Relaxed point defects in Sc3HfN4 (Cmmm)

Each is one defect in a periodic cell, named by the atoms that it adds and removes. Nearby atoms may have rearranged, and its site needn't be the most stable one. Unless it was free, the lattice is the bulk crystal's, which may come from another functional.

One interstitial He atom (HeHf8N32Sc24), relaxed in r2SCAN with the lattice free:
65
Lattice="-6.3858 0 -6.3836 6.3858 0 -6.3836 0 -9.0087 6.3836" pbc="T T T"
N 0.01 -2.273 -9.58
Sc -0.003 -0.009 -9.582
N -1.491 -4.457 -7.983
N 1.579 -4.5 -7.983
Sc -1.582 -2.255 -7.983
Sc 1.605 -2.251 -7.983
N -4.756 -0.009 -7.983
N -1.624 -0.009 -7.983
N 0.005 -6.739 -6.394
Hf 0.009 -4.498 -6.392
N 0.01 -2.273 -6.386
N -3.19 -2.239 -6.379
N 3.195 -2.227 -6.389
Sc -6.378 -0.009 -6.383
Hf -3.19 -0.006 -6.391
Sc -0.003 -0.009 -6.383
Sc -3.19 -4.456 -6.323
Sc -1.6 -6.766 -4.786
Sc 1.605 -6.766 -4.795
N -1.572 -4.501 -4.791
N 1.577 -4.501 -4.791
Sc -4.79 -2.248 -4.784
Sc -1.59 -2.248 -4.784
Sc 1.596 -2.248 -4.797
Sc 4.795 -2.248 -4.797
N -4.761 -0.008 -4.797
N -1.62 -0.008 -4.797
N 1.625 -0.008 -4.784
N 4.766 -0.008 -4.784
N 3.195 -6.835 -3.267
Sc 3.195 -4.456 -3.259
N -3.19 -6.79 -3.188
N 0 -6.739 -3.187
Hf -6.376 -4.498 -3.189
Sc -3.19 -4.508 -3.186
Hf -0.004 -4.498 -3.189
N -0.005 -2.273 -3.196
N -3.19 -2.227 -3.192
N 3.195 -2.239 -3.203
Sc 0.008 -0.009 -3.199
Hf 3.195 -0.006 -3.191
N 1.622 -9.005 -1.599
N 4.769 -9.005 -1.599
Sc -4.776 -6.76 -1.599
Sc -1.605 -6.76 -1.599
Sc 1.537 -6.797 -1.599
Sc 4.854 -6.797 -1.599
He 3.195 -5.616 -1.599
N -1.574 -4.5 -1.599
N 1.496 -4.457 -1.599
Sc -1.6 -2.251 -1.599
Sc 1.587 -2.255 -1.599
Hf 3.195 -9.007 0.007
N -3.19 -6.79 -0.01
N 0 -6.739 -0.01
Sc -3.19 -4.508 -0.012
Hf -0.004 -4.498 -0.009
N -0.005 -2.273 -0.002
N 3.195 -6.835 0.069
Sc -1.6 -6.766 1.588
Sc 1.605 -6.766 1.597
N -1.572 -4.501 1.593
N 1.577 -4.501 1.593
Hf -3.19 -9.007 3.178
N 0.005 -6.739 3.196
